Relaxed crystal structures

SnSb2Te4 (R-3m), relaxed in optB86b-vdW:
{"group": "R-3m", "cell": {"a": 4.363, "c": 41.365}, "sites": [["Sn", "3a", 0, 0, 0], ["Sb", "6c", 0, 0, 0.4269], ["Te", "6c", 0, 0, 0.1342], ["Te", "6c", 0, 0, 0.2875]]}

Bi2SnO4 (I4/mmm), relaxed in optB86b-vdW:
{"group": "I4/mmm", "cell": {"a": 3.998, "c": 15.821}, "sites": [["Sn", "2a", 0, 0, 0], ["Bi", "4e", 0, 0, 0.3394], ["O", "8g", 0, 0.5, 0.1007]]}

PbBi2O4 (I4/mmm), relaxed in optB86b-vdW:
{"group": "I4/mmm", "cell": {"a": 4.031, "c": 15.502}, "sites": [["Pb", "2a", 0, 0, 0], ["Bi", "4e", 0, 0, 0.332], ["O", "8g", 0, 0.5, 0.1097]]}

PbBi2O4 (R-3m), relaxed in optB86b-vdW:
{"group": "R-3m", "cell": {"a": 3.984, "c": 30.025}, "sites": [["Pb", "3a", 0, 0, 0], ["Bi", "6c", 0, 0, 0.2243], ["O", "6c", 0, 0, 0.2931], ["O", "6c", 0, 0, 0.1142]]}

PbBi2O4 (Cmcm), relaxed in optB86b-vdW:
{"group": "Cmcm", "cell": {"a": 5.675, "b": 15.44, "c": 5.673}, "sites": [["Pb", "4c", 0, 0.0807, 0.25], ["Bi", "4c", 0, 0.4088, 0.25], ["Bi", "4c", 0, 0.7496, 0.25], ["O", "16h", 0.2445, 0.3453, 0.0046]]}

PbBi2O4 (Pcc2), relaxed in optB86b-vdW:
{"group": "Pcc2", "cell": {"a": 11.097, "b": 16.32, "c": 5.621}, "sites": [["Pb", "4e", 0.3674, 0.4141, 0.243], ["Pb", "4e", 0.1301, 0.4132, 0.8266], ["Bi", "4e", 0.867, 0.0742, 0.2697], ["Bi", "4e", 0.61, 0.0904, 0.8073], ["Bi", "4e", 0.6255, 0.2658, 0.2469], ["Bi", "4e", 0.8941, 0.2497, 0.7969], ["O", "2a", 0, 0, 0.44], ["O", "2c", 0.5, 0, 0.6392], ["O", "4e", 0.2357, 0.0396, 0.0805], ["O", "4e", 0.0485, 0.1786, 0.9818], ["O", "4e", 0.4494, 0.1654, 1.0193], ["O", "4e", 0.7385, 0.3668, 0.0537], ["O", "4e", 0.2507, 0.3195, 0.0336], ["O", "4e", 0.5001, 0.3364, 0.4453], ["O", "4e", 0.0053, 0.3348, 0.6106]]}

PbBi2O4 (P2), relaxed in optB86b-vdW:
{"group": "P2", "cell": {"a": 11.084, "b": 5.623, "c": 16.374, "beta": 91.33}, "sites": [["Bi", "2e", 0.368, 0.243, 0.406], ["Pb", "2e", 0.6232, 0.7449, 0.4173], ["Pb", "2e", 0.1253, 0.8238, 0.4162], ["Pb", "2e", 0.8691, 0.3392, 0.4173], ["Bi", "2e", 0.8623, 0.2652, 0.0673], ["Bi", "2e", 0.1309, 0.7678, 0.0779], ["Bi", "2e", 0.616, 0.8023, 0.089], ["Bi", "2e", 0.4006, 0.3078, 0.093], ["Bi", "2e", 0.6243, 0.2362, 0.2709], ["Pb", "2e", 0.3642, 0.749, 0.2564], ["Bi", "2e", 0.8871, 0.7949, 0.2482], ["Bi", "2e", 0.0924, 0.2985, 0.2509], ["O", "1a", 0, 0.4381, 0], ["O", "1a", 0, 0.9396, 0], ["O", "1c", 0.5, 0.6369, 0], ["O", "1c", 0.5, 0.1334, 0], ["O", "2e", 0.2333, 0.0815, 0.0493], ["O", "2e", 0.7643, 0.5796, 0.0297], ["O", "2e", 0.0378, 0.9771, 0.1806], ["O", "2e", 0.9371, 0.4756, 0.1797], ["O", "2e", 0.4681, 0.021, 0.1669], ["O", "2e", 0.5669, 0.5032, 0.1611], ["O", "2e", 0.7199, 0.0824, 0.3886], ["O", "2e", 0.2567, 0.5415, 0.3782], ["O", "2e", 0.243, 0.0471, 0.3285], ["O", "2e", 0.7434, 0.5469, 0.3257], ["O", "2e", 0.489, 0.439, 0.3305], ["O", "2e", 0.4922, 0.9533, 0.3387], ["O", "2e", 0.0045, 0.6142, 0.3324], ["O", "2e", 0.9799, 0.1121, 0.3346]]}

PbBi2O4 (C2), relaxed in optB86b-vdW:
{"group": "C2", "cell": {"a": 16.9, "b": 5.671, "c": 10.806, "beta": 88.08}, "sites": [["Pb", "4c", 0.0838, 0.25, 0.3751], ["Pb", "4c", 0.9228, 0.7728, 0.3808], ["Bi", "4c", 0.2494, 0.787, 0.3644], ["Bi", "4c", 0.0878, 0.7416, 0.1586], ["Bi", "4c", 0.9091, 0.2561, 0.1339], ["Bi", "4c", 0.2699, 0.2627, 0.1242], ["O", "4c", 0.1179, -0.073, 0.9635], ["O", "4c", 0.1931, 0.4207, 0.9657], ["O", "4c", 0.0065, 0.001, 0.2493], ["O", "4c", 0.0036, 0.5072, 0.2878], ["O", "4c", 0.1721, 0.5194, 0.2843], ["O", "4c", 0.1702, 0.9901, 0.2488], ["O", "4c", 0.8348, 0.5456, 0.2818], ["O", "4c", 0.8383, 0.0693, 0.2739]]}

PbBi2O4 (P-4), relaxed in optB86b-vdW:
{"group": "P-4", "cell": {"a": 7.831, "c": 16.668}, "sites": [["Pb", "4h", -0.0026, 0.2656, 0.4035], ["Pb", "4h", 0.4967, 0.7484, 0.42], ["Bi", "4h", 0.0061, 0.2555, 0.0796], ["Bi", "4h", 0.4853, 0.7604, 0.088], ["Bi", "4h", 0.2606, 0.9921, 0.258], ["Bi", "4h", 0.2405, 0.487, 0.2417], ["O", "4h", 0.2896, 0.2996, 0.006], ["O", "2g", 0, 0.5, 0.9744], ["O", "4h", 0.1838, 0.2174, 0.1789], ["O", "4h", 0.7914, 0.2084, 0.1636], ["O", "2g", 0, 0.5, 0.1387], ["O", "2g", 0, 0.5, 0.8123], ["O", "4h", 0.2763, 0.301, 0.3415], ["O", "4h", 0.275, 0.7005, 0.338], ["O", "2g", 0, 0.5, 0.303], ["O", "2g", 0, 0.5, 0.6366], ["O", "2e", 0, 0, 0.356]]}

PbBi2O4 (P1), relaxed in optB86b-vdW:
{"group": "P1", "cell": {"a": 11.127, "b": 5.633, "c": 16.236, "alpha": 90.11, "beta": 89.55, "gamma": 89.9}, "sites": [["Bi", "1a", 0.368, 0.243, 0.41], ["Pb", "1a", 0.6395, 0.7679, 0.4228], ["Pb", "1a", 0.1358, 0.8231, 0.4181], ["Pb", "1a", 0.8758, 0.3354, 0.4212], ["Bi", "1a", 0.8679, 0.2781, 0.079], ["Bi", "1a", 0.1322, 0.7705, 0.0763], ["Bi", "1a", 0.6131, 0.8425, 0.0912], ["Pb", "1a", 0.3748, 0.3246, 0.0934], ["Bi", "1a", 0.6356, 0.2741, 0.2706], ["Bi", "1a", 0.4015, 0.7586, 0.2566], ["Bi", "1a", 0.9001, 0.808, 0.2543], ["Bi", "1a", 0.1093, 0.3074, 0.2565], ["Pb", "1a", 0.6366, 0.2537, 0.5907], ["Pb", "1a", 0.371, 0.7508, 0.5913], ["Pb", "1a", 0.8724, 0.8331, 0.5912], ["Pb", "1a", 0.1342, 0.3377, 0.5916], ["Bi", "1a", 0.1322, 0.2725, 0.9272], ["Bi", "1a", 0.8666, 0.7759, 0.9299], ["Bi", "1a", 0.3917, 0.8197, 0.9177], ["Bi", "1a", 0.6095, 0.3185, 0.9159], ["Bi", "1a", 0.379, 0.2576, 0.7401], ["Bi", "1a", 0.6254, 0.7586, 0.7413], ["Bi", "1a", 0.106, 0.8055, 0.7557], ["Bi", "1a", 0.8939, 0.306, 0.7532], ["O", "1a", 0.001, 0.4434, 0.0037], ["O", "1a", -0.0019, 0.9441, 0.0045], ["O", "1a", 0.5014, 0.6491, 0.0082], ["O", "1a", 0.4995, 0.145, 1.0032], ["O", "1a", 0.2368, 0.0688, 0.0362], ["O", "1a", 0.765, 0.5859, 0.0461], ["O", "1a", 0.0559, 0.9829, 0.1857], ["O", "1a", 0.9526, 0.4839, 0.1857], ["O", "1a", 0.462, 0.0372, 0.1731], ["O", "1a", 0.5668, 0.5927, 0.1909], ["O", "1a", 0.7434, 0.0709, 0.372], ["O", "1a", 0.2526, 0.5193, 0.373], ["O", "1a", 0.2596, 0.0367, 0.3264], ["O", "1a", 0.7533, 0.5479, 0.3306], ["O", "1a", 0.5015, 0.4469, 0.3456], ["O", "1a", 0.504, 0.9586, 0.3438], ["O", "1a", 0.0084, 0.6182, 0.3403], ["O", "1a", 1.0003, 0.1157, 0.3424], ["O", "1a", 0.7635, 0.0843, 0.9662], ["O", "1a", 0.2364, 0.5795, 0.9615], ["O", "1a", 0.9502, 0.9908, 0.8255], ["O", "1a", 0.0467, 0.4933, 0.8257], ["O", "1a", 0.5506, 0.0373, 0.8361], ["O", "1a", 0.4565, 0.536, 0.8387], ["O", "1a", 0.2696, 0.071, 0.6351], ["O", "1a", 0.7438, 0.5581, 0.6385], ["O", "1a", 0.7516, 0.042, 0.6841], ["O", "1a", 0.2535, 0.5465, 0.6858], ["O", "1a", 0.5033, 0.4556, 0.6685], ["O", "1a", 0.5025, 0.9535, 0.6683], ["O", "1a", 0.9975, 0.6204, 0.669], ["O", "1a", 0.0083, 0.1199, 0.6688]]}

PbBi2O4 (C2), relaxed in vdW-DF-cx:
{"group": "C2", "cell": {"a": 11.312, "b": 11.312, "c": 8.13, "beta": 110.38}, "sites": [["Bi", "2a", 0, 0.235, 0], ["Bi", "2a", 0, 0.7426, 0], ["Bi", "4c", 0.2468, -0.0109, 0.0025], ["Pb", "4c", 0.0836, -0.0115, 0.3377], ["Pb", "4c", 0.3336, 0.2401, 0.3321], ["Bi", "4c", 0.8322, 0.2382, 0.3308], ["Bi", "4c", 0.0824, 0.4896, 0.326], ["O", "4c", 0.1686, 0.1121, 0.1821], ["O", "4c", 0.9222, 0.8659, 0.1815], ["O", "4c", 0.926, 0.3633, 0.2084], ["O", "4c", 0.6768, 0.1152, 0.2038], ["O", "4c", 0.9167, 0.1207, 0.1931], ["O", "4c", 0.1801, 0.8575, 0.1943], ["O", "4c", 0.1657, 0.3706, 0.1892], ["O", "4c", 0.429, 0.1076, 0.1901]]}

PbBi2O4 (P21), relaxed in optB86b-vdW:
{"group": "P2_1", "cell": {"a": 5.653, "b": 11.107, "c": 16.269, "beta": 90.19}, "sites": [["Pb", "2a", 0.2049, 0, 0.0845], ["Pb", "2a", 0.2227, 0.7361, 0.9186], ["Pb", "2a", 0.2355, 0.5059, 0.4077], ["Pb", "2a", 0.2788, 0.2407, 0.9111], ["Bi", "2a", 0.2033, 0.2556, 0.5712], ["Bi", "2a", 0.2185, 0.9747, 0.7518], ["Bi", "2a", 0.2398, 0.7708, 0.2504], ["Bi", "2a", 0.2591, 0.4786, 0.7476], ["Bi", "2a", 0.2721, 0.2426, 0.235], ["Bi", "2a", 0.2819, 0.7597, 0.5877], ["Bi", "2a", 0.2907, 0.0082, 0.4312], ["Bi", "2a", 0.2975, 0.5093, 0.0959], ["O", "2a", 0.0079, 0.6224, 0.8264], ["O", "2a", 0.0179, 0.141, 0.4594], ["O", "2a", 0.0184, 0.6223, 0.1338], ["O", "2a", 0.0497, 0.8112, 0.6893], ["O", "2a", 0.0598, 0.9285, 0.3227], ["O", "2a", 0.0733, 0.3683, 0.8331], ["O", "2a", 0.0991, 0.3761, 0.1605], ["O", "2a", 0.1041, 0.8867, 0.5101], ["O", "2a", 0.4015, 0.3769, 0.4985], ["O", "2a", 0.4107, 0.8748, 0.8426], ["O", "2a", 0.4277, 0.88, 0.1645], ["O", "2a", 0.4337, 0.3208, 0.6801], ["O", "2a", 0.4623, 0.1201, 0.5378], ["O", "2a", 0.4674, 0.1366, 0.1283], ["O", "2a", 0.4963, 0.4031, 0.325], ["O", "2a", 0.4978, 0.1188, 0.821]]}
